Relaxed structures from a DFT study of Mo on Te's site beside a vacancy of Te in the same plane in free-standing monolayer 2H-MoTe2

They can include metastable forms and reference structures, such as a clean host or a free molecule. Learned potentials proposed many of the starting structures, and made any amorphous part.

A slab (Mo37Te70, charge +1, net moment 1 μB), relaxed in HSE06:
107
Lattice="21.0747 0 0 -10.5374 18.2512 0 0 0 20" pbc="T T F"
Te -1.819 5.248 7.93
Te -8.689 17.14 8.235
Te 1.69 5.046 8.299
Te 15.784 5.124 8.315
Te 0.027 8.129 8.282
Te 3.506 8.126 8.345
Te -3.563 8.162 8.274
Te 8.716 17.137 8.282
Te -0.17 1.935 8.449
Te 6.976 2.047 8.45
Te 17.594 2.039 8.354
Te 3.393 2.064 8.373
Te 14.066 2.061 8.417
Te 5.25 5.049 8.378
Te 8.755 5.069 8.447
Te 12.267 5.077 8.432
Te 10.509 8.102 8.448
Te 14.021 8.121 8.403
Te 8.76 11.132 8.444
Te 12.278 11.137 8.432
Te -5.27 11.158 8.404
Te -1.744 11.178 8.382
Te 1.774 11.175 8.413
Te 5.267 11.153 8.444
Te -6.987 14.151 8.392
Te -3.496 14.21 8.418
Te 0.017 14.224 8.435
Te 10.537 14.168 8.44
Te 5.287 17.243 8.427
Te -5.283 17.261 8.444
Te -1.754 17.261 8.441
Te 10.519 2.045 8.452
Te 6.999 8.095 8.455
Te 3.528 14.209 8.451
Te 7.028 14.172 8.47
Te 1.777 17.266 8.462
Mo -1.781 3.535 9.944
Mo -0.211 5.948 9.924
Mo -3.407 6.102 9.974
Mo 10.57 17.961 10.024
Mo 1.502 3.06 10.109
Mo 15.89 3.124 10.124
Mo 3.46 6.082 10.083
Mo -1.761 9.057 10.082
Mo 3.394 0.035 10.157
Mo 7.014 0.022 10.224
Mo 10.538 0.021 10.237
Mo 14.114 0.043 10.222
Mo 5.15 3.045 10.202
Mo 8.747 3.056 10.238
Mo 12.306 3.059 10.22
Mo 6.972 6.053 10.224
Mo 10.519 6.08 10.237
Mo 14.07 6.097 10.18
Mo 1.736 9.092 10.15
Mo 5.218 9.112 10.213
Mo 8.761 9.117 10.241
Mo 12.286 9.113 10.22
Mo 15.813 9.106 10.168
Mo 7.022 12.143 10.249
Mo 10.522 12.141 10.225
Mo 14.053 12.149 10.206
Mo -3.504 12.158 10.188
Mo 0.007 12.165 10.194
Mo 3.517 12.169 10.23
Mo -8.73 15.193 10.165
Mo -5.277 15.193 10.2
Mo -1.752 15.224 10.221
Mo 1.775 15.222 10.235
Mo 5.284 15.236 10.24
Mo 8.798 15.252 10.215
Mo 7.096 18.217 10.19
Mo -0.718 1.697 11.278
Te -0.034 7.896 11.805
Te 3.258 2.105 11.92
Te 17.739 2.147 11.87
Te 15.977 5.137 11.868
Te -3.439 8.021 11.888
Te -1.747 11.066 11.93
Te -5.342 17.271 11.948
Te 6.938 2.052 12
Te 10.534 2.053 12.015
Te 14.141 2.106 11.963
Te 5.12 5.063 11.975
Te 8.739 5.074 12.025
Te 12.324 5.086 12
Te 3.43 8.034 11.961
Te 6.972 8.089 12.004
Te 10.528 8.104 12.023
Te 14.073 8.107 11.985
Te -5.245 11.12 11.974
Te 1.735 11.104 11.976
Te 5.244 11.124 12.023
Te 8.777 11.137 12.04
Te 12.3 11.141 12.007
Te -7.013 14.18 11.993
Te -3.512 14.184 11.989
Te 0.002 14.186 12
Te 3.524 14.199 12.023
Te 7.048 14.203 12.012
Te 10.575 14.199 11.969
Te -8.802 17.227 11.971
Te -1.769 17.25 12.017
Te 1.791 17.274 12.005
Te 5.319 17.282 12.016
Te 8.836 17.306 12.046
Te -0.023 4.264 12.07

A slab (Mo37Te70, charge +1, net moment 1 μB), relaxed in HSE06:
107
Lattice="21.0747 0 0 -10.5374 18.2512 0 0 0 20" pbc="T T F"
Te 0.048 1.969 7.904
Te -1.807 5.111 8.088
Te 17.53 2.023 8.242
Te 3.569 1.983 8.29
Te 1.7 5.11 8.252
Te 15.773 5.085 8.339
Te 0.004 8.108 8.348
Te -3.549 8.164 8.294
Te -8.743 17.202 8.33
Te 7.036 2.039 8.448
Te 14.013 8.116 8.435
Te -5.282 11.167 8.418
Te -1.739 11.177 8.412
Te -7.017 14.182 8.422
Te -3.482 14.194 8.427
Te 10.519 14.183 8.431
Te -5.199 17.208 8.372
Te 8.787 17.26 8.376
Te 10.545 2.045 8.483
Te 14.066 2.051 8.463
Te 5.211 5.085 8.47
Te 8.745 5.081 8.506
Te 12.26 5.079 8.462
Te 3.499 8.056 8.502
Te 6.996 8.102 8.511
Te 10.5 8.111 8.492
Te 1.779 11.141 8.467
Te 5.269 11.131 8.521
Te 8.758 11.141 8.505
Te 12.265 11.152 8.461
Te 0.037 14.203 8.464
Te 3.54 14.193 8.506
Te 7.04 14.2 8.498
Te -1.715 17.245 8.459
Te 1.782 17.249 8.477
Te 5.282 17.245 8.453
Mo -1.494 3.014 9.804
Mo 1.569 2.955 9.91
Mo 0.056 0.246 10.029
Mo -0.166 5.948 9.982
Mo -3.444 6.106 9.991
Mo -1.775 9.081 10.129
Mo -7.007 18.219 10.103
Mo 14.092 0.024 10.249
Mo 17.633 0.099 10.154
Mo 5.206 3.035 10.189
Mo 15.933 3.085 10.153
Mo 3.355 5.963 10.229
Mo 14.063 6.081 10.205
Mo -5.257 9.115 10.178
Mo 1.716 9.073 10.224
Mo -3.512 12.159 10.205
Mo 0.011 12.154 10.234
Mo 14.045 12.166 10.223
Mo -5.255 15.216 10.198
Mo -1.741 15.205 10.236
Mo 12.274 15.222 10.178
Mo 8.834 15.277 10.228
Mo -3.515 18.248 10.215
Mo 10.563 0.014 10.263
Mo 8.766 3.04 10.269
Mo 12.313 3.068 10.258
Mo 6.96 6.075 10.291
Mo 10.525 6.089 10.28
Mo 5.242 9.087 10.305
Mo 8.757 9.115 10.3
Mo 12.278 9.13 10.252
Mo 3.51 12.15 10.289
Mo 7.028 12.175 10.299
Mo 10.528 12.185 10.261
Mo 1.776 15.223 10.271
Mo 5.308 15.247 10.274
Mo -0.124 2.291 11.61
Te 3.304 2.013 11.832
Te 17.912 2.239 11.845
Te 1.284 4.806 11.924
Te 15.97 5.114 11.904
Te -0.103 7.924 11.877
Te -3.467 8.018 11.915
Te -8.813 17.341 11.874
Te 8.899 17.449 11.927
Te 6.956 2.022 12.007
Te 10.554 2.043 12.049
Te 14.169 2.093 11.985
Te 5.146 5.011 12.026
Te 12.335 5.088 12.042
Te 3.417 8.009 12.027
Te 14.082 8.106 11.996
Te -5.257 11.127 11.989
Te -1.764 11.087 11.967
Te 1.724 11.096 12.037
Te 12.303 11.165 12.035
Te -7.033 14.224 11.981
Te -3.515 14.183 12
Te 0.004 14.182 12.032
Te 10.561 14.245 12.026
Te 7.082 14.259 12.048
Te -5.295 17.247 11.971
Te -1.759 17.241 12.02
Te 1.796 17.265 12.05
Te 5.368 17.33 12.006
Te 8.752 5.062 12.061
Te 6.992 8.087 12.096
Te 10.543 8.113 12.07
Te 5.257 11.14 12.082
Te 8.788 11.164 12.076
Te 3.538 14.211 12.057

A slab (Mo37Te70, charge +1, net moment 3 μB), relaxed in HSE06:
107
Lattice="21.0747 0 0 -10.5374 18.2512 0 0 0 20" pbc="T T F"
Te -1.811 5.252 7.936
Te 1.746 5.068 8.17
Te 15.74 5.075 8.231
Te -3.534 8.21 8.233
Te 8.694 17.137 8.231
Te -8.695 17.159 8.2
Te 17.608 2.046 8.349
Te 3.395 2.076 8.346
Te 5.286 5.037 8.31
Te 0.016 8.114 8.283
Te 3.515 8.142 8.277
Te 6.991 2.038 8.41
Te 10.523 2.034 8.42
Te 14.07 2.046 8.399
Te 8.773 5.062 8.399
Te 12.268 5.065 8.394
Te 7.008 8.096 8.405
Te 10.516 8.1 8.4
Te 14.031 8.114 8.364
Te 8.763 11.136 8.403
Te 12.287 11.141 8.394
Te -5.268 11.182 8.368
Te -1.744 11.192 8.356
Te 1.763 11.168 8.395
Te 5.264 11.153 8.411
Te -6.988 14.167 8.365
Te -3.5 14.222 8.402
Te 0.01 14.225 8.42
Te 3.52 14.206 8.428
Te 7.02 14.17 8.435
Te 10.539 14.178 8.411
Te 5.279 17.24 8.4
Te -5.298 17.277 8.438
Te -1.758 17.259 8.421
Te 1.771 17.259 8.442
Te -0.141 1.962 8.478
Mo -0.097 5.85 9.881
Mo 17.549 6.093 9.895
Mo -1.764 3.556 9.963
Mo 3.497 6.092 9.999
Mo 10.545 17.914 9.986
Mo 3.364 0.065 10.142
Mo 15.891 3.122 10.101
Mo 1.553 3.19 10.077
Mo 14.083 6.071 10.134
Mo -5.259 9.129 10.118
Mo -1.747 9.1 10.075
Mo 1.758 9.068 10.117
Mo -8.729 15.218 10.138
Mo 7.015 0.032 10.204
Mo 10.534 0.02 10.217
Mo 14.111 0.029 10.202
Mo 5.16 3.04 10.154
Mo 8.752 3.057 10.202
Mo 12.3 3.052 10.19
Mo 6.99 6.051 10.169
Mo 10.524 6.08 10.193
Mo 5.221 9.097 10.166
Mo 8.769 9.116 10.194
Mo 12.287 9.11 10.174
Mo 7.025 12.141 10.213
Mo 10.527 12.143 10.186
Mo -7.022 12.164 10.175
Mo -3.505 12.167 10.166
Mo -0.005 12.168 10.178
Mo 3.517 12.164 10.201
Mo -5.287 15.203 10.182
Mo -1.757 15.23 10.207
Mo 1.771 15.219 10.218
Mo 5.281 15.234 10.213
Mo 8.789 15.26 10.178
Mo 7.094 18.204 10.165
Mo -0.715 1.663 11.238
Te -0.024 7.857 11.759
Te -3.459 8.014 11.824
Te 14.139 2.101 11.934
Te 17.746 2.132 11.863
Te 3.264 2.152 11.898
Te 5.134 5.074 11.911
Te 15.966 5.124 11.867
Te 3.439 8.008 11.917
Te 14.084 8.099 11.926
Te -5.251 11.123 11.943
Te -1.752 11.087 11.928
Te 1.736 11.085 11.942
Te 10.57 14.201 11.927
Te -5.356 17.29 11.921
Te 6.943 2.066 11.969
Te 10.532 2.056 11.989
Te 8.746 5.078 11.983
Te 12.33 5.088 11.958
Te 6.982 8.083 11.954
Te 10.535 8.104 11.98
Te 5.247 11.108 11.982
Te 8.782 11.132 11.998
Te 12.302 11.135 11.967
Te -7.022 14.188 11.971
Te -3.521 14.191 11.971
Te -0.001 14.186 11.986
Te 3.524 14.19 11.999
Te 7.047 14.196 11.979
Te -8.822 17.239 11.954
Te -1.773 17.257 12.001
Te 1.786 17.27 11.987
Te 5.316 17.273 11.995
Te 8.828 17.3 12.03
Te -0.029 4.232 12.064

A slab (Mo37Te70, charge +1, net moment 1 μB), relaxed in HSE06:
107
Lattice="21.0747 0 0 -10.5374 18.2512 0 0 0 20" pbc="T T F"
Te -1.778 5.238 7.947
Te 1.775 5.081 8.114
Te -8.703 17.167 8.237
Te 3.395 2.063 8.341
Te 5.299 5.04 8.278
Te 15.763 5.091 8.269
Te 0.013 8.111 8.278
Te -3.538 8.173 8.261
Te 3.519 8.153 8.26
Te 8.695 17.158 8.252
Te 6.991 2.035 8.403
Te 10.525 2.035 8.414
Te 17.608 2.046 8.368
Te 14.067 2.05 8.396
Te 8.779 5.064 8.39
Te 12.275 5.069 8.397
Te 7.015 8.102 8.393
Te 10.521 8.103 8.398
Te 14.03 8.115 8.37
Te 8.768 11.142 8.401
Te 12.287 11.144 8.403
Te -5.268 11.168 8.377
Te -1.749 11.18 8.355
Te 1.762 11.173 8.381
Te 5.269 11.163 8.401
Te -6.991 14.165 8.373
Te -3.504 14.215 8.406
Te 0.008 14.22 8.415
Te 3.519 14.208 8.418
Te 7.028 14.184 8.442
Te 10.538 14.182 8.411
Te 5.28 17.246 8.408
Te -5.293 17.266 8.427
Te -1.758 17.255 8.415
Te 1.77 17.258 8.439
Te -0.148 1.992 8.534
Mo -0.035 5.838 9.869
Mo -3.477 6.057 9.941
Mo -1.83 3.581 9.997
Mo 3.51 6.082 9.966
Mo 10.527 17.948 10.019
Mo 3.396 0.055 10.15
Mo 5.154 3.054 10.134
Mo 15.881 3.112 10.113
Mo 1.585 3.264 10.055
Mo 14.079 6.081 10.148
Mo -1.757 9.09 10.078
Mo 1.758 9.076 10.101
Mo 15.809 9.116 10.133
Mo -8.736 15.201 10.15
Mo 7.012 0.024 10.197
Mo 10.53 0.02 10.21
Mo 14.103 0.035 10.202
Mo 8.753 3.058 10.192
Mo 12.299 3.053 10.189
Mo 6.987 6.052 10.154
Mo 10.523 6.083 10.191
Mo 5.226 9.103 10.151
Mo 8.772 9.118 10.189
Mo 12.287 9.109 10.181
Mo 7.027 12.142 10.208
Mo -7.017 12.161 10.182
Mo -3.503 12.158 10.169
Mo -0.004 12.16 10.172
Mo 3.515 12.166 10.192
Mo 10.524 12.151 10.19
Mo -5.287 15.206 10.185
Mo -1.756 15.227 10.202
Mo 1.77 15.214 10.212
Mo 5.27 15.233 10.212
Mo 8.806 15.27 10.186
Mo 7.086 18.206 10.189
Mo -0.771 1.665 11.301
Te -0.012 7.848 11.744
Te -3.456 8.01 11.84
Te 14.124 2.097 11.942
Te 17.7 2.129 11.915
Te 3.267 2.164 11.884
Te 5.128 5.077 11.898
Te 15.959 5.117 11.874
Te 3.441 8.002 11.888
Te 6.979 8.083 11.942
Te 14.075 8.102 11.945
Te -1.748 11.08 11.928
Te 1.738 11.082 11.934
Te 10.57 14.199 11.946
Te -5.339 17.285 11.934
Te 6.934 2.071 11.951
Te 10.525 2.055 11.983
Te -0.029 4.218 12.048
Te 8.739 5.079 11.974
Te 12.321 5.087 11.962
Te 10.529 8.104 11.981
Te -5.248 11.119 11.951
Te 5.246 11.108 11.973
Te 8.778 11.132 11.996
Te 12.3 11.138 11.97
Te -7.018 14.184 11.978
Te -3.517 14.187 11.969
Te -0.001 14.18 11.98
Te 3.518 14.185 11.997
Te 7.046 14.199 11.973
Te -8.812 17.238 11.952
Te -1.774 17.256 11.995
Te 1.779 17.266 11.981
Te 5.297 17.264 11.999
Te 8.815 17.297 12.053

A slab (Mo37Te70, net moment 2 μB), relaxed in HSE06:
107
Lattice="21.0747 0 0 -10.5374 18.2512 0 0 0 20" pbc="T T F"
Te -1.822 5.266 7.932
Te 1.727 5.047 8.241
Te 15.738 5.086 8.246
Te -3.539 8.219 8.235
Te -8.689 17.147 8.219
Te 3.401 2.064 8.347
Te 17.602 2.053 8.35
Te 5.272 5.041 8.338
Te 0.015 8.13 8.281
Te 3.51 8.132 8.302
Te 8.711 17.139 8.271
Te -0.16 1.944 8.442
Te 6.984 2.042 8.425
Te 10.521 2.036 8.43
Te 14.068 2.047 8.406
Te 8.764 5.062 8.416
Te 12.26 5.066 8.402
Te 7.001 8.095 8.428
Te 10.51 8.1 8.416
Te 14.024 8.118 8.371
Te 8.76 11.135 8.42
Te 12.282 11.143 8.404
Te -5.267 11.182 8.373
Te -1.74 11.2 8.354
Te 1.767 11.17 8.405
Te 5.263 11.153 8.428
Te -6.981 14.16 8.365
Te -3.493 14.222 8.402
Te 0.017 14.229 8.424
Te 3.522 14.207 8.436
Te 7.019 14.17 8.449
Te 10.536 14.178 8.429
Te 5.286 17.24 8.42
Te -5.284 17.266 8.43
Te -1.752 17.261 8.425
Te 1.775 17.261 8.449
Mo -1.749 3.555 9.943
Mo -0.135 5.901 9.894
Mo -3.517 6.112 9.9
Mo 3.486 6.088 10.034
Mo 10.57 17.958 10.01
Mo 3.394 0.044 10.139
Mo 1.533 3.087 10.081
Mo 15.883 3.128 10.106
Mo 14.07 6.078 10.14
Mo -5.261 9.131 10.122
Mo -1.751 9.115 10.073
Mo 1.753 9.075 10.128
Mo -8.712 15.197 10.145
Mo 7.018 0.024 10.206
Mo 10.537 0.019 10.223
Mo 14.106 0.032 10.211
Mo 5.158 3.043 10.172
Mo 8.752 3.053 10.213
Mo 12.299 3.054 10.198
Mo 6.984 6.048 10.19
Mo 10.519 6.078 10.206
Mo 5.214 9.102 10.184
Mo 8.764 9.116 10.211
Mo 12.285 9.113 10.184
Mo 7.023 12.143 10.228
Mo 10.525 12.138 10.199
Mo -7.019 12.163 10.179
Mo -3.499 12.17 10.166
Mo -0.005 12.173 10.181
Mo 3.514 12.171 10.212
Mo -5.278 15.196 10.181
Mo -1.752 15.232 10.208
Mo 1.774 15.222 10.224
Mo 5.277 15.224 10.226
Mo 8.778 15.25 10.198
Mo 7.096 18.224 10.175
Mo -0.714 1.72 11.234
Te -0.037 7.884 11.766
Te -3.457 8.026 11.829
Te 3.265 2.116 11.9
Te 14.139 2.105 11.941
Te 17.744 2.153 11.855
Te 5.129 5.066 11.935
Te 15.962 5.138 11.862
Te 3.43 8.015 11.937
Te 14.083 8.103 11.932
Te -5.246 11.123 11.944
Te -1.751 11.093 11.929
Te 1.731 11.091 11.949
Te 10.576 14.201 11.935
Te -8.797 17.223 11.949
Te -5.343 17.276 11.926
Te 6.941 2.057 11.975
Te 10.534 2.054 11.996
Te 8.744 5.074 11.997
Te 12.328 5.088 11.967
Te 6.976 8.084 11.969
Te 10.534 8.104 11.99
Te 5.243 11.114 11.996
Te 8.781 11.133 12.011
Te 12.305 11.138 11.974
Te -7.009 14.18 11.977
Te -3.513 14.19 11.971
Te 0 14.189 11.988
Te 3.519 14.193 12.012
Te 7.041 14.195 11.998
Te -1.77 17.255 12.003
Te 1.788 17.272 11.994
Te 5.321 17.277 11.997
Te 8.836 17.299 12.022
Te -0.007 4.263 12.068

A slab (Mo37Te70), relaxed in HSE06:
107
Lattice="21.0747 0 0 -10.5374 18.2512 0 0 0 20" pbc="T T F"
Te -1.833 5.223 7.915
Te 1.774 5.113 7.977
Te 15.747 5.097 8.247
Te -0.01 8.096 8.235
Te -3.578 8.168 8.241
Te 8.719 17.193 8.247
Te 3.436 2.046 8.327
Te 7.029 2.02 8.346
Te 14.052 2.042 8.348
Te 17.609 2.03 8.347
Te 5.301 5.056 8.267
Te 3.544 8.081 8.283
Te -1.761 11.171 8.322
Te 1.77 11.151 8.33
Te -8.727 17.21 8.275
Te 10.534 2.028 8.37
Te 8.777 5.074 8.372
Te 12.273 5.078 8.373
Te 7.028 8.114 8.363
Te 10.523 8.115 8.389
Te 14.018 8.132 8.357
Te -5.282 11.184 8.368
Te 5.275 11.156 8.376
Te 8.773 11.151 8.404
Te 12.282 11.16 8.406
Te -7.011 14.189 8.382
Te -3.513 14.216 8.382
Te 0.011 14.2 8.384
Te 3.533 14.198 8.393
Te 7.047 14.194 8.432
Te 10.539 14.2 8.416
Te -1.752 17.241 8.382
Te 1.778 17.246 8.398
Te 5.3 17.249 8.388
Te -5.298 17.266 8.419
Te -0.039 2.186 8.812
Mo -0.031 5.792 9.77
Mo 3.428 5.916 9.94
Mo -3.482 6.037 9.919
Mo -2.042 3.64 10.016
Mo -1.797 9.082 10.034
Mo 1.764 9.062 10.045
Mo 5.229 3.032 10.09
Mo 15.843 3.089 10.076
Mo 1.99 3.494 10.103
Mo 6.985 6.08 10.13
Mo 14.071 6.093 10.124
Mo 5.263 9.102 10.129
Mo 15.788 9.13 10.12
Mo 0.006 12.132 10.131
Mo -3.501 12.167 10.147
Mo 10.49 17.978 10.055
Mo 7.029 0.026 10.165
Mo 10.542 0.012 10.168
Mo 14.101 0.032 10.165
Mo 3.42 0.062 10.159
Mo 8.768 3.044 10.152
Mo 12.295 3.046 10.151
Mo 10.525 6.086 10.169
Mo 8.769 9.115 10.181
Mo 12.281 9.119 10.176
Mo 3.509 12.148 10.158
Mo 7.018 12.149 10.196
Mo -7.023 12.177 10.182
Mo 10.522 12.167 10.195
Mo -8.756 15.223 10.164
Mo -5.278 15.212 10.178
Mo -1.753 15.215 10.17
Mo 1.774 15.206 10.173
Mo 5.28 15.235 10.19
Mo 8.811 15.289 10.185
Mo 7.089 18.201 10.184
Mo -0.847 1.693 11.338
Te -0.024 7.792 11.637
Te 15.954 5.097 11.844
Te 3.438 7.93 11.801
Te -3.468 7.998 11.815
Te 10.533 2.045 11.944
Te 6.979 2.063 11.924
Te 14.1 2.087 11.911
Te 17.621 2.125 11.936
Te 0.018 4.181 11.941
Te 5.119 5.044 11.869
Te 8.733 5.073 11.935
Te 12.321 5.08 11.931
Te 6.981 8.085 11.942
Te 14.071 8.104 11.934
Te 1.739 11.043 11.895
Te -5.242 11.131 11.938
Te -1.743 11.06 11.888
Te 0.007 14.155 11.935
Te -5.311 17.291 11.923
Te 1.78 17.255 11.942
Te 3.425 2.176 11.955
Te 10.527 8.1 11.968
Te 5.233 11.103 11.955
Te 8.769 11.135 11.984
Te 12.298 11.146 11.968
Te -7.018 14.204 11.974
Te -3.504 14.186 11.951
Te 3.516 14.172 11.958
Te 7.044 14.205 11.959
Te 10.561 14.215 11.956
Te -1.758 17.247 11.955
Te -8.817 17.282 11.962
Te 5.287 17.264 11.975
Te 8.799 17.322 12.085

A slab (Mo37Te70, net moment 4 μB), relaxed in HSE06:
107
Lattice="21.0747 0 0 -10.5374 18.2512 0 0 0 20" pbc="T T F"
Te -1.834 5.234 7.941
Te 1.732 5.059 8.197
Te 15.731 5.066 8.239
Te -3.538 8.213 8.23
Te -8.685 17.161 8.225
Te 5.278 5.029 8.325
Te 0.013 8.109 8.281
Te 3.514 8.143 8.286
Te 8.691 17.163 8.264
Te -0.161 1.974 8.434
Te 6.992 2.033 8.426
Te 10.524 2.03 8.431
Te 14.068 2.042 8.416
Te 17.609 2.048 8.372
Te 3.403 2.06 8.367
Te 8.767 5.057 8.414
Te 12.262 5.061 8.403
Te 7.003 8.094 8.417
Te 10.512 8.098 8.407
Te 14.028 8.113 8.37
Te 8.762 11.138 8.411
Te 12.284 11.144 8.402
Te -5.268 11.182 8.367
Te -1.742 11.192 8.357
Te 1.765 11.169 8.401
Te 5.264 11.158 8.417
Te -6.986 14.168 8.373
Te -3.495 14.22 8.409
Te 0.015 14.225 8.425
Te 3.521 14.211 8.436
Te 10.537 14.182 8.405
Te 5.28 17.25 8.42
Te -5.278 17.266 8.434
Te -1.751 17.257 8.432
Te 7.023 14.183 8.451
Te 1.773 17.258 8.455
Mo -0.133 5.859 9.883
Mo 17.536 6.104 9.893
Mo -1.756 3.548 9.982
Mo 3.494 6.099 10.014
Mo 10.55 17.954 10.001
Mo 15.888 3.119 10.116
Mo 1.532 3.155 10.072
Mo 14.076 6.07 10.138
Mo -5.259 9.133 10.118
Mo -1.748 9.1 10.071
Mo 1.755 9.07 10.12
Mo -8.739 15.196 10.143
Mo 3.411 0.037 10.153
Mo 7.02 0.019 10.214
Mo 10.536 0.017 10.228
Mo 14.103 0.027 10.218
Mo 5.17 3.036 10.172
Mo 8.757 3.049 10.214
Mo 12.295 3.051 10.201
Mo 6.983 6.048 10.181
Mo 10.52 6.081 10.202
Mo 5.217 9.104 10.174
Mo 8.767 9.117 10.201
Mo 12.283 9.11 10.178
Mo 7.024 12.141 10.218
Mo -7.015 12.161 10.177
Mo -3.505 12.163 10.167
Mo -0.005 12.17 10.181
Mo 3.516 12.169 10.207
Mo 10.523 12.152 10.19
Mo -5.278 15.203 10.188
Mo -1.75 15.225 10.213
Mo 1.77 15.217 10.227
Mo 5.273 15.238 10.225
Mo 8.809 15.259 10.184
Mo 7.075 18.224 10.196
Mo -0.708 1.64 11.292
Te -0.031 7.859 11.758
Te -3.459 8.017 11.824
Te 3.263 2.131 11.897
Te 14.137 2.103 11.946
Te 17.732 2.15 11.914
Te 5.128 5.07 11.925
Te 15.962 5.128 11.87
Te 3.434 8.018 11.926
Te 14.084 8.101 11.926
Te -5.249 11.12 11.947
Te -1.751 11.082 11.926
Te 1.734 11.086 11.944
Te 10.572 14.201 11.946
Te -8.809 17.233 11.946
Te -5.335 17.274 11.943
Te 6.948 2.057 11.98
Te 10.534 2.052 12.002
Te 8.743 5.076 11.99
Te 12.328 5.089 11.966
Te 6.977 8.085 11.959
Te 10.533 8.106 11.985
Te 5.247 11.114 11.989
Te 8.781 11.136 12.001
Te 12.301 11.139 11.965
Te -7.02 14.183 11.971
Te -3.516 14.183 11.974
Te 0 14.181 11.993
Te 3.522 14.19 12.009
Te 7.054 14.203 11.978
Te -1.768 17.25 12.009
Te 1.783 17.266 12
Te 5.308 17.272 12.014
Te 8.819 17.293 12.042
Te -0.019 4.249 12.059

A slab (Mo37Te70), relaxed in HSE06:
107
Lattice="21.0747 0 0 -10.5374 18.2512 0 0 0 20" pbc="T T F"
Te -1.808 5.26 7.942
Te 1.737 5.049 8.209
Te -8.694 17.154 8.233
Te 5.272 5.042 8.346
Te 15.748 5.089 8.263
Te 0.016 8.13 8.282
Te 3.512 8.132 8.302
Te -3.535 8.203 8.255
Te 8.704 17.148 8.284
Te 6.988 2.04 8.425
Te 10.522 2.037 8.438
Te 14.069 2.048 8.415
Te 3.405 2.064 8.35
Te 17.605 2.051 8.368
Te 8.767 5.064 8.42
Te 12.266 5.068 8.411
Te 7.005 8.096 8.427
Te 10.512 8.102 8.423
Te 14.026 8.117 8.38
Te 8.762 11.137 8.423
Te 12.284 11.144 8.412
Te -5.266 11.178 8.383
Te -1.742 11.197 8.36
Te 1.764 11.17 8.406
Te 5.263 11.153 8.432
Te -6.982 14.161 8.373
Te -3.495 14.22 8.41
Te 0.014 14.227 8.431
Te 3.518 14.206 8.439
Te 10.536 14.182 8.436
Te 5.282 17.24 8.431
Te -5.287 17.268 8.441
Te -1.754 17.261 8.43
Te -0.16 1.959 8.459
Te 7.017 14.173 8.454
Te 1.773 17.261 8.455
Mo -0.104 5.894 9.888
Mo -3.502 6.09 9.924
Mo -1.764 3.56 9.962
Mo 3.471 6.089 10.032
Mo 10.561 17.968 10.023
Mo 3.391 0.052 10.148
Mo 1.544 3.123 10.076
Mo 15.883 3.127 10.118
Mo -5.263 9.127 10.133
Mo -1.749 9.114 10.081
Mo 1.757 9.076 10.128
Mo 7.02 0.027 10.212
Mo 10.535 0.018 10.229
Mo 14.101 0.032 10.219
Mo 5.163 3.036 10.173
Mo 8.75 3.055 10.218
Mo 12.3 3.055 10.206
Mo 6.988 6.054 10.192
Mo 10.521 6.079 10.212
Mo 14.075 6.08 10.152
Mo 5.217 9.097 10.185
Mo 8.764 9.119 10.214
Mo 12.287 9.113 10.192
Mo 7.025 12.143 10.231
Mo 10.526 12.14 10.204
Mo -7.018 12.163 10.187
Mo -3.498 12.168 10.174
Mo -0.006 12.17 10.185
Mo 3.51 12.169 10.215
Mo -8.711 15.199 10.154
Mo -5.278 15.196 10.19
Mo -1.754 15.232 10.214
Mo 1.773 15.221 10.229
Mo 5.27 15.221 10.232
Mo 8.777 15.252 10.204
Mo 7.088 18.223 10.193
Mo -0.735 1.71 11.268
Te -0.03 7.875 11.764
Te -3.455 8.023 11.835
Te 3.263 2.13 11.903
Te 17.729 2.149 11.887
Te 5.126 5.069 11.928
Te 15.963 5.132 11.879
Te 3.431 8.014 11.936
Te 14.082 8.104 11.945
Te -1.749 11.091 11.938
Te 10.575 14.202 11.942
Te -5.344 17.28 11.932
Te 6.942 2.059 11.982
Te 10.532 2.054 12
Te 14.136 2.103 11.95
Te 8.744 5.076 12.001
Te 12.328 5.089 11.975
Te 6.977 8.086 11.975
Te 10.533 8.106 11.995
Te -5.245 11.123 11.952
Te 1.731 11.088 11.952
Te 5.242 11.111 11.995
Te 8.781 11.135 12.016
Te 12.304 11.139 11.981
Te -7.009 14.181 11.986
Te -3.514 14.19 11.979
Te -0.001 14.187 11.993
Te 3.515 14.188 12.017
Te 7.039 14.193 12.002
Te -8.8 17.227 11.955
Te -1.772 17.255 12.01
Te 1.783 17.27 12.001
Te 5.31 17.269 12.006
Te 8.83 17.292 12.032
Te -0.004 4.257 12.058
